Relaxed structures from a DFT study of WCl6 adsorbed on fluorinated monoclinic HfO2(-111), with 18.3 F per nm²

They can include metastable forms and reference structures, such as a clean host or a free molecule. Learned potentials proposed many of the starting structures, and made any amorphous part.

A slab (Cl6F48Hf36O48W), relaxed in r2SCAN+rVV10 with the first 48 atoms held:
139
Lattice="11.8704 0 0 -4.9449 11.0328 0 0 0 32" pbc="T T F"
F 9.338 1.95 5.002
F 3.736 5.632 5
F -1.868 9.308 5
F 0.893 5.012 5.549
F 6.496 1.331 5.55
F 7.156 8.689 5.55
F 2.478 2.905 5.79
F 8.741 6.584 5.793
F 3.136 10.257 5.793
F -0.059 2.375 5.91
F 6.208 6.051 5.912
F 0.603 9.726 5.913
F 7.902 3.656 6.112
F 2.297 7.333 6.113
F -3.308 11.009 6.113
F 10.588 0.273 6.436
F 4.982 3.952 6.436
F -0.624 7.63 6.437
O 4.238 0.622 6.831
Hf 9.644 2.478 6.787
O -1.368 4.301 6.831
Hf 4.039 6.155 6.787
O 4.898 7.978 6.832
Hf -1.566 9.832 6.787
Hf 6.326 0.195 7.047
Hf 0.721 3.875 7.045
Hf 6.986 7.552 7.046
Hf 3.796 2.488 7.232
Hf -1.809 6.166 7.234
Hf 4.457 9.844 7.234
F 8.348 0.873 7.5
F 2.743 4.551 7.499
F -2.862 8.229 7.502
Hf 0.484 0.349 7.714
Hf 6.749 4.027 7.713
Hf 1.143 7.705 7.713
F 1.806 2.053 7.871
O 5.873 2.157 7.941
F 8.072 5.729 7.873
O 0.267 5.835 7.941
F 2.467 9.407 7.875
O 6.533 9.512 7.942
O -0.677 2.062 8.205
O 5.588 5.74 8.205
O -0.017 9.419 8.206
O 8.494 3.226 8.455
O 2.889 6.904 8.455
O -2.716 10.583 8.455
O 3.808 2.913 9.175
O -1.792 6.591 9.17
O 4.473 10.264 9.173
O 6.604 0.211 9.489
O 0.998 3.884 9.49
O 7.263 7.552 9.477
O 0.21 0.25 9.817
O 6.48 3.926 9.817
O 0.869 7.605 9.816
Hf 5.485 1.984 10.108
Hf -0.096 5.65 10.09
Hf 6.172 9.322 10.088
O 4.205 0.421 10.263
Hf -0.291 2.314 10.299
O -1.399 4.099 10.263
Hf 5.968 5.985 10.292
O 4.875 7.773 10.269
Hf 0.37 9.674 10.305
O 9.625 1.682 10.536
Hf 8.535 3.473 10.501
O 4.019 5.366 10.519
Hf 2.923 7.152 10.513
O -1.571 9.038 10.549
Hf -2.68 10.825 10.517
Hf 8.348 0.115 10.707
Hf 2.752 3.808 10.735
Hf -2.863 7.482 10.713
O 1.761 1.851 10.985
O 8.025 5.525 10.989
O 2.414 9.206 10.987
O 1.639 5.586 11.349
O -3.962 9.251 11.328
O 7.24 1.903 11.357
O -1.18 6.53 11.635
O 5.099 10.204 11.64
O 4.446 2.882 11.66
O -0.265 2.581 12.344
O 5.978 6.175 12.35
O 0.426 9.982 12.356
O 2.639 0.047 12.609
O 8.878 3.7 12.61
O 3.314 7.424 12.593
O 3.052 10.954 12.848
F 0.171 0.059 12.912
O 2.346 3.624 12.868
O -3.246 7.285 12.85
F 0.803 7.433 12.921
Hf 1.476 1.762 13.075
F 6.423 3.686 13.131
Hf 7.733 5.431 13.082
Hf 2.146 9.112 13.101
F -0.132 4.899 13.319
F 6.169 8.533 13.29
F 5.484 1.311 13.424
Hf 7.607 1.892 13.62
Hf -1.184 6.959 13.571
Hf 5.136 10.616 13.576
Hf 4.386 3.305 13.658
Hf 1.89 5.603 13.75
Hf -3.668 9.25 13.753
O 9.654 1.464 13.874
O -1.574 8.842 13.911
O 3.952 5.205 13.954
Hf 4.843 6.992 14.038
Hf -1.411 3.309 14.06
Hf -0.746 10.685 14.054
F 3.188 1.801 14.386
F -2.371 5.48 14.37
F 3.931 9.177 14.378
F 0.316 2.113 14.689
F 6.609 5.864 14.693
F 0.984 9.488 14.694
F 8.349 3.309 14.917
F 2.642 7.138 14.87
F -2.859 10.703 14.927
F 0.146 6.556 15.009
F 6.533 10.145 14.961
F 7.262 0.861 15.17
F 1.734 4.455 15.246
F 8.1 8.078 15.241
F 5.382 3.086 15.288
F -1.076 3.84 15.836
F 5.106 7.482 15.843
F 4.497 0.127 15.855
Cl 9.779 0.585 16.925
Cl 2.563 9.335 17.377
Cl 6.906 1.364 18.222
W 3.565 10.87 18.741
Cl 5.217 9.354 19.202
Cl 9.584 1.388 20.035
Cl 2.355 10.139 20.525

A slab (Cl6F48Hf36O48W), relaxed in r2SCAN+rVV10 with the first 48 atoms held:
139
Lattice="11.8704 0 0 -4.9449 11.0328 0 0 0 32" pbc="T T F"
F 9.338 1.95 5.002
F 3.736 5.632 5
F -1.868 9.308 5
F 0.893 5.012 5.549
F 6.496 1.331 5.55
F 7.156 8.689 5.55
F 2.478 2.905 5.79
F 8.741 6.584 5.793
F 3.136 10.257 5.793
F -0.059 2.375 5.91
F 6.208 6.051 5.912
F 0.603 9.726 5.913
F 7.902 3.656 6.112
F 2.297 7.333 6.113
F -3.308 11.009 6.113
F 10.588 0.273 6.436
F 4.982 3.952 6.436
F -0.624 7.63 6.437
O 4.238 0.622 6.831
Hf 9.644 2.478 6.787
O -1.368 4.301 6.831
Hf 4.039 6.155 6.787
O 4.898 7.978 6.832
Hf -1.566 9.832 6.787
Hf 6.326 0.195 7.047
Hf 0.721 3.875 7.045
Hf 6.986 7.552 7.046
Hf 3.796 2.488 7.232
Hf -1.809 6.166 7.234
Hf 4.457 9.844 7.234
F 8.348 0.873 7.5
F 2.743 4.551 7.499
F -2.862 8.229 7.502
Hf 0.484 0.349 7.714
Hf 6.749 4.027 7.713
Hf 1.143 7.705 7.713
F 1.806 2.053 7.871
O 5.873 2.157 7.941
F 8.072 5.729 7.873
O 0.267 5.835 7.941
F 2.467 9.407 7.875
O 6.533 9.512 7.942
O -0.677 2.062 8.205
O 5.588 5.74 8.205
O -0.017 9.419 8.206
O 8.494 3.226 8.455
O 2.889 6.904 8.455
O -2.716 10.583 8.455
O 3.811 2.915 9.169
O -1.793 6.589 9.174
O 4.472 10.268 9.172
O 6.6 0.202 9.478
O 0.995 3.881 9.477
O 7.264 7.559 9.485
O 0.212 0.248 9.816
O 6.476 3.928 9.815
O 0.871 7.606 9.816
Hf 5.503 1.972 10.088
Hf -0.1 5.649 10.091
Hf 6.162 9.328 10.092
O 4.209 0.42 10.264
Hf -0.294 2.311 10.295
O -1.394 4.097 10.273
Hf 5.974 5.989 10.298
O 4.871 7.775 10.268
Hf 0.368 9.667 10.298
O 9.629 1.683 10.53
Hf 8.528 3.468 10.513
O 4.028 5.362 10.537
Hf 2.925 7.149 10.514
O -1.58 9.039 10.537
Hf -2.679 10.827 10.512
Hf 8.342 0.131 10.716
Hf 2.739 3.809 10.713
Hf -2.865 7.482 10.72
O 1.757 1.854 10.982
O 8.027 5.524 10.988
O 2.42 9.207 10.988
O 7.242 1.901 11.332
O 1.641 5.581 11.331
O -3.964 9.257 11.344
O 4.429 2.86 11.636
O -1.172 6.537 11.647
O 5.092 10.225 11.638
O -0.272 2.538 12.351
O 6.007 6.235 12.351
O 0.403 9.924 12.351
O 2.649 0.059 12.604
O 8.911 3.715 12.609
O 3.311 7.408 12.608
F 0.171 0.046 12.947
O 2.365 3.617 12.85
F 6.431 3.725 12.937
O -3.238 7.285 12.853
F 0.83 7.416 12.924
O 3.026 10.979 12.858
Hf 1.487 1.761 13.081
Hf 7.755 5.43 13.087
Hf 2.149 9.117 13.086
F 5.492 1.22 13.32
F -0.105 4.872 13.299
F 6.141 8.579 13.306
Hf 4.44 3.279 13.575
Hf -1.15 6.957 13.583
Hf 5.101 10.64 13.579
Hf -3.688 9.251 13.728
Hf 7.519 1.903 13.761
Hf 1.918 5.573 13.762
O -1.603 8.831 13.91
O 9.605 1.476 13.978
Hf -1.411 3.299 14.037
O 4.01 5.151 13.951
Hf 4.856 6.979 14.037
Hf -0.755 10.657 14.035
F 3.243 1.824 14.381
F -2.343 5.493 14.37
F 3.903 9.187 14.384
F 0.338 2.125 14.691
F 6.589 5.782 14.687
F 0.983 9.46 14.691
F 8.31 3.391 14.911
F 2.735 7.051 14.914
F -2.884 10.707 14.91
F 5.769 2.87 15.017
F 0.238 6.493 14.976
F 6.418 10.228 15.022
F 1.786 4.405 15.246
F 7.966 8.093 15.205
F 7.349 0.755 15.252
F 4.516 0.151 15.817
F -1.093 3.829 15.823
F 5.184 7.506 15.821
Cl -1.404 7.995 17.024
Cl 8.257 5.62 17.373
Cl 7.558 8.635 18.302
W -2.66 7.14 18.788
Cl -0.97 5.658 19.212
Cl -1.663 8.673 20.163
Cl 8.001 6.313 20.534

A slab (Cl6F48Hf36O48W), relaxed in r2SCAN+rVV10 with the first 48 atoms held:
139
Lattice="11.8704 0 0 -4.9449 11.0328 0 0 0 32" pbc="T T F"
F 9.338 1.95 5.002
F 3.736 5.632 5
F -1.868 9.308 5
F 0.893 5.012 5.549
F 6.496 1.331 5.55
F 7.156 8.689 5.55
F 2.478 2.905 5.79
F 8.741 6.584 5.793
F 3.136 10.257 5.793
F -0.059 2.375 5.91
F 6.208 6.051 5.912
F 0.603 9.726 5.913
F 7.902 3.656 6.112
F 2.297 7.333 6.113
F -3.308 11.009 6.113
F 10.588 0.273 6.436
F 4.982 3.952 6.436
F -0.624 7.63 6.437
O 4.238 0.622 6.831
Hf 9.644 2.478 6.787
O -1.368 4.301 6.831
Hf 4.039 6.155 6.787
O 4.898 7.978 6.832
Hf -1.566 9.832 6.787
Hf 6.326 0.195 7.047
Hf 0.721 3.875 7.045
Hf 6.986 7.552 7.046
Hf 3.796 2.488 7.232
Hf -1.809 6.166 7.234
Hf 4.457 9.844 7.234
F 8.348 0.873 7.5
F 2.743 4.551 7.499
F -2.862 8.229 7.502
Hf 0.484 0.349 7.714
Hf 6.749 4.027 7.713
Hf 1.143 7.705 7.713
F 1.806 2.053 7.871
O 5.873 2.157 7.941
F 8.072 5.729 7.873
O 0.267 5.835 7.941
F 2.467 9.407 7.875
O 6.533 9.512 7.942
O -0.677 2.062 8.205
O 5.588 5.74 8.205
O -0.017 9.419 8.206
O 8.494 3.226 8.455
O 2.889 6.904 8.455
O -2.716 10.583 8.455
O 3.811 2.911 9.173
O -1.794 6.59 9.172
O 4.473 10.27 9.171
O 6.601 0.204 9.478
O 0.997 3.88 9.483
O 7.262 7.556 9.479
O 0.211 0.251 9.816
O 6.476 3.928 9.816
O 0.871 7.604 9.816
Hf 5.503 1.972 10.09
Hf -0.102 5.65 10.091
Hf 6.164 9.326 10.089
O 4.211 0.419 10.272
Hf -0.291 2.31 10.3
O -1.394 4.097 10.271
Hf 5.972 5.989 10.296
O 4.869 7.775 10.262
Hf 0.367 9.666 10.296
O 9.632 1.684 10.536
Hf 8.53 3.47 10.514
O 4.025 5.361 10.535
Hf 2.926 7.148 10.512
O -1.58 9.039 10.532
Hf -2.682 10.825 10.514
Hf 8.344 0.13 10.713
Hf 2.738 3.805 10.72
Hf -2.868 7.487 10.716
O 1.761 1.847 10.99
O 8.028 5.528 10.986
O 2.418 9.208 10.982
O 7.245 1.902 11.333
O 1.64 5.579 11.34
O -3.967 9.258 11.332
O 4.43 2.86 11.645
O -1.173 6.545 11.639
O 5.092 10.215 11.637
O 6.006 6.246 12.346
O -0.261 2.551 12.354
O 0.39 9.895 12.352
O 2.65 0.043 12.61
O 8.913 3.724 12.609
O 3.311 7.416 12.604
O 3.027 10.972 12.849
F 0.169 0.045 12.942
O 2.363 3.609 12.856
F 6.434 3.739 12.92
O -3.239 7.301 12.858
F 0.833 7.401 12.946
Hf 1.489 1.753 13.091
Hf 7.754 5.439 13.079
Hf 2.149 9.115 13.081
F 5.497 1.198 13.299
F -0.121 4.895 13.312
F 6.153 8.571 13.32
Hf 4.453 3.279 13.579
Hf -1.162 6.96 13.579
Hf 5.103 10.631 13.575
Hf 1.915 5.57 13.743
Hf 7.524 1.896 13.754
Hf -3.692 9.253 13.77
O 4.002 5.152 13.908
O 9.617 1.469 13.955
Hf -1.412 3.297 14.041
Hf 4.85 6.978 14.039
O -1.603 8.828 13.977
Hf -0.75 10.652 14.036
F 3.258 1.823 14.38
F -2.365 5.508 14.382
F 3.903 9.18 14.384
F 0.334 2.116 14.696
F 6.587 5.791 14.679
F 0.998 9.475 14.691
F 8.339 3.367 14.914
F 2.729 7.032 14.912
F -2.894 10.742 14.913
F 5.841 2.823 14.973
F 0.161 6.544 15.018
F 6.435 10.217 15.017
F 7.383 0.727 15.239
F 1.726 4.423 15.23
F 8.015 8.101 15.259
F 4.52 0.154 15.819
F -1.093 3.832 15.823
F 5.187 7.517 15.817
Cl 4.234 4.445 17.049
Cl 7.417 5.046 17.563
Cl 6.218 2.091 18.044
W 5.721 4.175 18.822
Cl 5.172 6.284 19.516
Cl 4.005 3.312 20.067
Cl 7.139 3.914 20.59

A slab (Cl6F48Hf36O48W), relaxed in r2SCAN+rVV10 with the first 48 atoms held:
139
Lattice="11.8704 0 0 -4.9449 11.0328 0 0 0 32" pbc="T T F"
F 9.338 1.95 5.002
F 3.736 5.632 5
F -1.868 9.308 5
F 0.893 5.012 5.549
F 6.496 1.331 5.55
F 7.156 8.689 5.55
F 2.478 2.905 5.79
F 8.741 6.584 5.793
F 3.136 10.257 5.793
F -0.059 2.375 5.91
F 6.208 6.051 5.912
F 0.603 9.726 5.913
F 7.902 3.656 6.112
F 2.297 7.333 6.113
F -3.308 11.009 6.113
F 10.588 0.273 6.436
F 4.982 3.952 6.436
F -0.624 7.63 6.437
O 4.238 0.622 6.831
Hf 9.644 2.478 6.787
O -1.368 4.301 6.831
Hf 4.039 6.155 6.787
O 4.898 7.978 6.832
Hf -1.566 9.832 6.787
Hf 6.326 0.195 7.047
Hf 0.721 3.875 7.045
Hf 6.986 7.552 7.046
Hf 3.796 2.488 7.232
Hf -1.809 6.166 7.234
Hf 4.457 9.844 7.234
F 8.348 0.873 7.5
F 2.743 4.551 7.499
F -2.862 8.229 7.502
Hf 0.484 0.349 7.714
Hf 6.749 4.027 7.713
Hf 1.143 7.705 7.713
F 1.806 2.053 7.871
O 5.873 2.157 7.941
F 8.072 5.729 7.873
O 0.267 5.835 7.941
F 2.467 9.407 7.875
O 6.533 9.512 7.942
O -0.677 2.062 8.205
O 5.588 5.74 8.205
O -0.017 9.419 8.206
O 8.494 3.226 8.455
O 2.889 6.904 8.455
O -2.716 10.583 8.455
O 3.811 2.912 9.171
O -1.794 6.593 9.171
O 4.472 10.267 9.175
O 6.604 0.204 9.484
O 0.995 3.879 9.477
O 7.26 7.559 9.479
O 0.211 0.251 9.817
O 6.477 3.926 9.816
O 0.87 7.606 9.815
Hf 5.502 1.973 10.09
Hf -0.102 5.649 10.088
Hf 6.165 9.327 10.091
O 4.211 0.42 10.268
Hf -0.293 2.311 10.297
O -1.396 4.097 10.263
Hf 5.971 5.988 10.295
O 4.871 7.774 10.273
Hf 0.369 9.666 10.299
O 9.631 1.684 10.537
Hf 8.531 3.472 10.512
O 4.024 5.361 10.53
Hf 2.923 7.146 10.512
O -1.577 9.04 10.537
Hf -2.68 10.826 10.515
Hf 8.346 0.127 10.72
Hf 2.737 3.808 10.715
Hf -2.866 7.487 10.714
O 1.76 1.852 10.987
O 8.023 5.531 10.982
O 2.422 9.201 10.988
O 7.246 1.902 11.343
O 1.637 5.579 11.331
O -3.964 9.258 11.332
O 4.432 2.869 11.637
O -1.176 6.537 11.637
O 5.093 10.215 11.648
O -0.257 2.569 12.35
O 5.993 6.215 12.351
O 0.402 9.912 12.352
O 2.651 0.054 12.608
O 8.915 3.737 12.603
O 3.305 7.392 12.609
F 0.17 0.061 12.924
O 2.367 3.624 12.857
F 6.437 3.724 12.947
O -3.24 7.295 12.851
F 0.826 7.402 12.937
O 3.027 10.963 12.854
Hf 1.489 1.762 13.085
Hf 7.752 5.438 13.081
Hf 2.15 9.108 13.087
F 5.481 1.224 13.306
F -0.113 4.897 13.321
F 6.161 8.55 13.299
Hf 4.441 3.285 13.578
Hf -1.165 6.957 13.575
Hf 5.115 10.635 13.583
Hf 7.521 1.895 13.73
Hf 1.914 5.58 13.76
Hf -3.687 9.25 13.763
O 9.607 1.476 13.91
Hf -1.415 3.302 14.035
O 4.001 5.153 13.978
Hf 4.855 6.976 14.037
O -1.595 8.829 13.951
Hf -0.749 10.656 14.038
F 3.243 1.832 14.384
F -2.362 5.501 14.382
F 3.923 9.17 14.369
F 0.323 2.105 14.69
F 6.603 5.803 14.691
F 0.984 9.46 14.687
F 8.326 3.354 14.909
F 2.705 7.068 14.911
F -2.87 10.729 14.914
F 5.758 2.873 15.022
F 0.165 6.548 15.017
F 6.505 10.17 14.975
F 7.305 0.739 15.208
F 8.052 8.082 15.246
F 1.744 4.432 15.252
F 4.524 0.151 15.822
F -1.09 3.828 15.817
F 5.173 7.506 15.822
Cl 9.807 0.631 17.018
Cl 2.654 9.284 17.367
Cl 6.915 1.255 18.334
W 3.627 10.787 18.785
Cl 5.322 9.3 19.17
Cl 9.586 1.271 20.167
Cl 2.439 9.943 20.538
